Relaxed point defects in HgZnO2 (R-3m)

Each is one defect in a periodic cell, named by the atoms that it adds and removes. Nearby atoms may have rearranged, and its site needn't be the most stable one. Unless it was free, the lattice is the bulk crystal's, which may come from another functional.

One O vacancy (Hg18O35Zn18), relaxed in r2SCAN:
71
Lattice="-3.207 -7.4062 6.0411 -8.0175 -0.9258 -6.0411 -16.0349 -11.1093 -18.1234" pbc="T T T"
Zn -22.331 -13.036 -21.092
O -19.279 -11.122 -20.119
Hg -20.82 -13.9 -18.102
Hg -19.222 -11.121 -18.135
Hg -16.032 -11.106 -17.683
O -22.441 -16.683 -16.133
O -20.839 -13.88 -16.123
O -17.643 -13.85 -16.124
O -19.221 -11.126 -16.141
O -17.607 -8.334 -16.133
Zn -24.044 -17.595 -15.134
Zn -22.449 -14.833 -15.117
Zn -19.256 -14.837 -15.095
Zn -17.76 -12.105 -15.033
Zn -16.033 -9.118 -15.032
O -16.028 -12.884 -14.154
O -17.567 -10.228 -14.168
O -14.497 -10.23 -14.161
O -20.86 -15.744 -14.068
O -19.29 -12.975 -14.014
O -16.034 -7.362 -14.01
Hg -17.604 -10.204 -12.158
Hg -14.444 -10.199 -12.156
Hg -20.823 -15.764 -12.085
Hg -17.663 -15.747 -12.073
Hg -16.03 -12.948 -12.149
Hg -12.835 -7.408 -12.103
Hg -19.263 -12.958 -12.024
O -16.026 -12.981 -10.161
O -14.418 -10.177 -10.166
O -17.664 -15.743 -10.08
O -12.829 -7.411 -10.117
O -11.231 -4.639 -10.122
Zn -17.628 -13.849 -9.063
Zn -16.038 -11.102 -9.114
Zn -12.859 -11.106 -9.075
Zn -14.44 -8.329 -9.07
Zn -11.218 -8.338 -9.094
Zn -12.811 -5.585 -9.074
Zn -9.627 -5.521 -9.051
O -14.453 -12.037 -8.059
O -12.819 -9.259 -8.057
O -16.053 -14.818 -8.045
O -11.204 -6.511 -8.044
O -9.632 -3.696 -8.021
Hg -14.445 -12.042 -6.071
Hg -12.841 -9.262 -6.067
Hg -11.212 -6.479 -6.055
Hg -6.414 -3.664 -6.059
Hg -8.026 -6.456 -5.983
Hg -9.614 -3.656 -6.037
O -12.853 -9.269 -4.086
O -9.602 -9.265 -4.134
O -11.219 -6.449 -4.076
O -6.416 -3.688 -4.063
O -11.226 -12.019 -4.007
O -8.034 -6.473 -4.009
Zn -11.218 -10.096 -2.957
Zn -9.688 -7.441 -2.955
Zn -8.023 -4.631 -3.024
Zn -3.183 -1.851 -3.045
O -9.593 -11.095 -2.005
O -11.216 -8.33 -1.969
O -8 -8.341 -2.013
O -9.619 -5.517 -1.973
O -6.405 -5.534 -1.98
O -4.765 -2.814 -1.966
Hg -8.051 -8.347 -0.027
Hg -6.409 -5.56 0.008
O -8.052 -8.353 1.97
Zn -4.745 -6.526 3.087
